Relaxed crystal structures

ScMn2Al5 (I4/mmm), relaxed in PBEsol:
{"group": "I4/mmm", "cell": {"a": 3.92, "c": 15.453}, "sites": [["Sc", "2a", 0, 0, 0], ["Mn", "4e", 0, 0, 0.2439], ["Al", "2b", 0, 0, 0.5], ["Al", "8g", 0, 0.5, 0.1416]]}

LaScSi (I4/mmm), relaxed in PBEsol:
{"group": "I4/mmm", "cell": {"a": 4.282, "c": 15.92}, "sites": [["La", "4e", 0, 0, 0.1775], ["Sc", "4c", 0, 0.5, 0], ["Si", "4e", 0, 0, 0.3815]]}

Mg2Sc3TiS8 (R-3m), relaxed in r2SCAN:
{"group": "R-3m", "cell": {"a": 7.519, "c": 18.199}, "sites": [["Mg", "6c", 0, 0, 0.3752], ["Sc", "9d", 0.5, 0, 0.5], ["Ti", "3a", 0, 0, 0], ["S", "6c", 0, 0, 0.242], ["S", "18h", 0.1547, 0.8453, 0.0833]]}
